Relaxed structures from a DFT study of SiH3N(C(CH3)(NCH3))(CH3) adsorbed on Si-terminated NiSi2(111)

They can include metastable forms and reference structures, such as a clean host or a free molecule. Learned potentials proposed many of the starting structures, and made any amorphous part.

A slab (C4H12N2Ni36Si73), relaxed in rev-vdW-DF2 with the first 54 atoms held:
127
Lattice="11.5344 0 0 -5.7672 9.9891 0 0 0 27.5" pbc="T T F"
Si 0 2.22 6
Si 3.845 2.22 6
Si 7.69 2.22 6
Si -1.922 5.55 6
Si 1.922 5.55 6
Si 5.767 5.55 6
Si -3.845 8.879 6
Si 0 8.879 6
Si 3.845 8.879 6
Ni 1.922 1.11 6.785
Ni 5.767 1.11 6.785
Ni 9.612 1.11 6.785
Ni 0 4.44 6.785
Ni 3.845 4.44 6.785
Ni 7.69 4.44 6.785
Ni -1.922 7.769 6.785
Ni 1.922 7.769 6.785
Ni 5.767 7.769 6.785
Si 0 0 7.57
Si 3.845 0 7.57
Si 7.69 0 7.57
Si -1.922 3.33 7.57
Si 1.922 3.33 7.57
Si 5.767 3.33 7.57
Si -3.845 6.659 7.57
Si 0 6.659 7.57
Si 3.845 6.659 7.57
Si 1.922 1.11 9.139
Si 5.767 1.11 9.139
Si 9.612 1.11 9.139
Si 0 4.44 9.139
Si 3.845 4.44 9.139
Si 7.69 4.44 9.139
Si -1.922 7.769 9.139
Si 1.922 7.769 9.139
Si 5.767 7.769 9.139
Ni 0 0 9.924
Ni 3.845 0 9.924
Ni 7.69 0 9.924
Ni -1.922 3.33 9.924
Ni 1.922 3.33 9.924
Ni 5.767 3.33 9.924
Ni -3.845 6.659 9.924
Ni 0 6.659 9.924
Ni 3.845 6.659 9.924
Si 0 2.22 10.709
Si 3.845 2.22 10.709
Si 7.69 2.22 10.709
Si -1.922 5.55 10.709
Si 1.922 5.55 10.709
Si 5.767 5.55 10.709
Si -3.845 8.879 10.709
Si 0 8.879 10.709
Si 3.845 8.879 10.709
Si -1.889 3.307 12.274
Si 1.958 3.31 12.274
Si 5.803 3.307 12.271
Si -3.811 6.641 12.273
Si 0.032 6.641 12.272
Si 3.878 6.643 12.271
Si -5.734 9.969 12.272
Si -1.889 9.968 12.271
Si 1.954 9.97 12.275
Ni 0.039 2.198 13.068
Ni 3.886 2.195 13.067
Ni 7.726 2.199 13.067
Ni -1.887 5.527 13.062
Ni 1.957 5.533 13.064
Ni 5.803 5.528 13.054
Ni -3.809 8.86 13.064
Ni 0.033 8.858 13.061
Ni 3.881 8.859 13.062
Si 0.037 4.418 13.846
Si 3.883 4.416 13.835
Si 7.727 4.415 13.846
Si -1.885 7.747 13.848
Si 5.804 7.748 13.841
Si 1.964 1.087 13.851
Si 5.814 1.082 13.866
Si 9.648 1.085 13.851
Si 1.96 7.757 13.859
Si 0.052 2.183 15.445
Si 3.911 2.173 15.444
Si -1.872 5.511 15.44
Si 1.971 5.533 15.436
Si 5.821 5.514 15.423
Si -3.79 8.851 15.444
Si 7.748 2.186 15.466
Si 0.039 8.844 15.451
Si 3.905 8.849 15.453
Ni 9.662 1.071 16.149
Ni 3.889 4.406 16.137
Ni 5.827 7.73 16.145
Ni 1.985 1.077 16.161
Ni 5.839 1.063 16.179
Ni 0.057 4.41 16.155
Ni 7.74 4.41 16.152
Ni -1.878 7.734 16.156
Ni 1.974 7.758 16.169
Si 3.899 6.626 16.844
Si -1.866 3.291 16.89
Si 1.975 3.296 16.863
Si 5.807 3.308 16.86
Si -3.796 6.624 16.874
Si 0.047 6.634 16.864
Si -5.713 9.954 16.882
Si -1.858 9.954 16.911
Si 1.973 9.933 17.01
N 7.923 0.211 18.921
H 7.97 2.366 18.89
H 6.378 1.597 19.125
H 2.116 5.986 19.183
C 7.444 1.524 19.377
H 0.634 7.988 19.529
H 5.407 8.07 19.518
C 3.193 9.675 19.589
N 3.306 8.333 19.673
H 10.996 0.261 19.82
Si 1.872 7.266 19.892
H 9.857 1.604 19.992
H 4.498 6.641 20.022
C 4.566 7.732 20.139
C 10.011 0.546 20.225
H 7.554 1.612 20.467
H 4.758 7.965 21.199
H 10.048 0.403 21.317
H 1.898 7 21.37

A slab (C4H12N2Ni36Si73), relaxed in rev-vdW-DF2 with the first 54 atoms held:
127
Lattice="11.5344 0 0 -5.7672 9.9891 0 0 0 27.5" pbc="T T F"
Si 0 2.22 6
Si 3.845 2.22 6
Si 7.69 2.22 6
Si -1.922 5.55 6
Si 1.922 5.55 6
Si 5.767 5.55 6
Si -3.845 8.879 6
Si 0 8.879 6
Si 3.845 8.879 6
Ni 1.922 1.11 6.785
Ni 5.767 1.11 6.785
Ni 9.612 1.11 6.785
Ni 0 4.44 6.785
Ni 3.845 4.44 6.785
Ni 7.69 4.44 6.785
Ni -1.922 7.769 6.785
Ni 1.922 7.769 6.785
Ni 5.767 7.769 6.785
Si 0 0 7.57
Si 3.845 0 7.57
Si 7.69 0 7.57
Si -1.922 3.33 7.57
Si 1.922 3.33 7.57
Si 5.767 3.33 7.57
Si -3.845 6.659 7.57
Si 0 6.659 7.57
Si 3.845 6.659 7.57
Si 1.922 1.11 9.139
Si 5.767 1.11 9.139
Si 9.612 1.11 9.139
Si 0 4.44 9.139
Si 3.845 4.44 9.139
Si 7.69 4.44 9.139
Si -1.922 7.769 9.139
Si 1.922 7.769 9.139
Si 5.767 7.769 9.139
Ni 0 0 9.924
Ni 3.845 0 9.924
Ni 7.69 0 9.924
Ni -1.922 3.33 9.924
Ni 1.922 3.33 9.924
Ni 5.767 3.33 9.924
Ni -3.845 6.659 9.924
Ni 0 6.659 9.924
Ni 3.845 6.659 9.924
Si 0 2.22 10.709
Si 3.845 2.22 10.709
Si 7.69 2.22 10.709
Si -1.922 5.55 10.709
Si 1.922 5.55 10.709
Si 5.767 5.55 10.709
Si -3.845 8.879 10.709
Si 0 8.879 10.709
Si 3.845 8.879 10.709
Si -1.887 3.312 12.272
Si 1.959 3.312 12.273
Si 5.798 3.309 12.273
Si -3.811 6.64 12.274
Si 0.034 6.639 12.276
Si 3.876 6.64 12.271
Si -5.732 9.975 12.275
Si -1.888 9.968 12.273
Si 1.954 9.968 12.269
Ni 0.038 2.208 13.07
Ni 3.882 2.195 13.065
Ni 7.727 2.196 13.051
Ni -1.886 5.528 13.063
Ni 1.96 5.527 13.062
Ni 5.799 5.529 13.056
Ni -3.808 8.858 13.066
Ni 0.037 8.858 13.063
Ni 3.878 8.861 13.062
Si 5.81 1.087 13.844
Si 9.652 1.091 13.843
Si 7.727 4.416 13.831
Si 5.804 7.747 13.841
Si 1.96 1.09 13.851
Si 0.041 4.43 13.871
Si 3.881 4.417 13.851
Si -1.879 7.745 13.855
Si 1.957 7.742 13.852
Si 0.062 2.207 15.448
Si 3.9 2.187 15.446
Si 7.747 2.179 15.426
Si 5.821 5.522 15.433
Si -3.777 8.844 15.448
Si 3.893 8.843 15.435
Si -1.882 5.509 15.458
Si 1.984 5.512 15.459
Si 0.054 8.844 15.458
Ni 5.829 1.079 16.148
Ni 9.675 1.074 16.147
Ni 7.73 4.394 16.121
Ni 1.968 7.727 16.15
Ni 5.823 7.744 16.146
Ni 1.978 1.084 16.158
Ni 0.058 4.431 16.182
Ni 3.906 4.403 16.159
Ni -1.859 7.724 16.157
Si -1.871 3.293 16.874
Si 1.974 3.306 16.907
Si 5.826 3.295 16.872
Si -3.797 6.62 16.893
Si 3.908 6.635 16.867
Si -5.709 9.96 16.862
Si -1.857 9.954 16.877
Si 1.985 9.952 16.871
Si 0.026 6.638 17.017
H -2.079 5.004 18.574
H 1.872 5.627 18.948
N 0.152 6.82 18.92
H 2.212 7.338 19.317
H 0.892 9.387 19.363
C 1.488 6.52 19.462
C -0.545 7.813 19.546
H -2.664 9.516 19.477
N -1.848 7.58 19.721
Si -2.293 5.832 19.785
H -3.813 8.253 19.968
C -2.793 8.627 20.117
C 0.133 9.029 20.08
H 7.812 5.858 20.206
H -0.572 9.839 20.293
H 1.402 6.286 20.535
H -1.446 5.301 20.899
H 0.66 8.776 21.017
H -2.662 8.907 21.174

A slab (C4H12N2Ni36Si73), relaxed in rev-vdW-DF2 with the first 54 atoms held:
127
Lattice="11.5344 0 0 -5.7672 9.9891 0 0 0 27.5" pbc="T T F"
Si 0 2.22 6
Si 3.845 2.22 6
Si 7.69 2.22 6
Si -1.922 5.55 6
Si 1.922 5.55 6
Si 5.767 5.55 6
Si -3.845 8.879 6
Si 0 8.879 6
Si 3.845 8.879 6
Ni 1.922 1.11 6.785
Ni 5.767 1.11 6.785
Ni 9.612 1.11 6.785
Ni 0 4.44 6.785
Ni 3.845 4.44 6.785
Ni 7.69 4.44 6.785
Ni -1.922 7.769 6.785
Ni 1.922 7.769 6.785
Ni 5.767 7.769 6.785
Si 0 0 7.57
Si 3.845 0 7.57
Si 7.69 0 7.57
Si -1.922 3.33 7.57
Si 1.922 3.33 7.57
Si 5.767 3.33 7.57
Si -3.845 6.659 7.57
Si 0 6.659 7.57
Si 3.845 6.659 7.57
Si 1.922 1.11 9.139
Si 5.767 1.11 9.139
Si 9.612 1.11 9.139
Si 0 4.44 9.139
Si 3.845 4.44 9.139
Si 7.69 4.44 9.139
Si -1.922 7.769 9.139
Si 1.922 7.769 9.139
Si 5.767 7.769 9.139
Ni 0 0 9.924
Ni 3.845 0 9.924
Ni 7.69 0 9.924
Ni -1.922 3.33 9.924
Ni 1.922 3.33 9.924
Ni 5.767 3.33 9.924
Ni -3.845 6.659 9.924
Ni 0 6.659 9.924
Ni 3.845 6.659 9.924
Si 0 2.22 10.709
Si 3.845 2.22 10.709
Si 7.69 2.22 10.709
Si -1.922 5.55 10.709
Si 1.922 5.55 10.709
Si 5.767 5.55 10.709
Si -3.845 8.879 10.709
Si 0 8.879 10.709
Si 3.845 8.879 10.709
Si -1.889 3.309 12.276
Si 1.957 3.311 12.274
Si 5.804 3.311 12.271
Si -3.808 6.638 12.269
Si 0.033 6.638 12.274
Si 3.877 6.645 12.275
Si -5.734 9.972 12.271
Si -1.886 9.968 12.273
Si 1.955 9.971 12.273
Ni 0.037 2.199 13.062
Ni 3.886 2.199 13.057
Ni 7.725 2.197 13.063
Ni -1.886 5.528 13.064
Ni 1.959 5.529 13.066
Ni 5.807 5.531 13.061
Ni -3.81 8.855 13.052
Ni 0.036 8.855 13.064
Ni 3.882 8.869 13.07
Si 1.963 1.086 13.83
Si 3.886 4.418 13.841
Si -1.886 7.746 13.844
Si 1.963 7.75 13.85
Si 5.805 7.75 13.843
Si 5.81 1.087 13.853
Si 9.651 1.1 13.872
Si 0.035 4.416 13.852
Si 7.733 4.412 13.853
Si 3.907 2.192 15.434
Si 1.969 5.515 15.446
Si 5.832 5.513 15.436
Si -3.787 8.837 15.426
Si 0.059 8.847 15.447
Si 3.896 8.868 15.447
Si 0.074 2.179 15.455
Si 7.742 2.184 15.461
Si -1.864 5.514 15.459
Ni 1.997 1.063 16.121
Ni 3.903 4.414 16.146
Ni -1.869 7.738 16.148
Ni 5.819 7.735 16.148
Ni 5.822 1.074 16.161
Ni 9.67 1.103 16.183
Ni 0.053 4.394 16.154
Ni 7.757 4.399 16.151
Ni 1.982 7.744 16.157
Si 1.987 3.291 16.887
Si 5.816 3.305 16.87
Si -3.796 6.624 16.873
Si 0.047 6.624 16.873
Si 3.899 6.63 16.862
Si -5.707 9.951 16.87
Si -1.869 9.954 16.872
Si 1.985 9.967 16.907
Si -1.833 3.312 17.017
H 0.256 1.674 18.571
N -1.958 3.505 18.92
H 7.847 2.327 18.957
H 7.522 4.041 19.321
H -2.679 6.078 19.361
C 8.239 3.219 19.467
C -1.251 4.494 19.541
H 0.881 6.181 19.461
N 0.051 4.253 19.713
Si 0.483 2.502 19.78
H 2.021 4.91 19.953
C 1.006 5.293 20.103
C -1.918 5.718 20.074
H 1.913 2.516 20.195
H -1.206 6.524 20.279
H 8.327 2.987 20.54
H -0.365 1.978 20.898
H -2.44 5.472 21.016
H 0.88 5.577 21.16
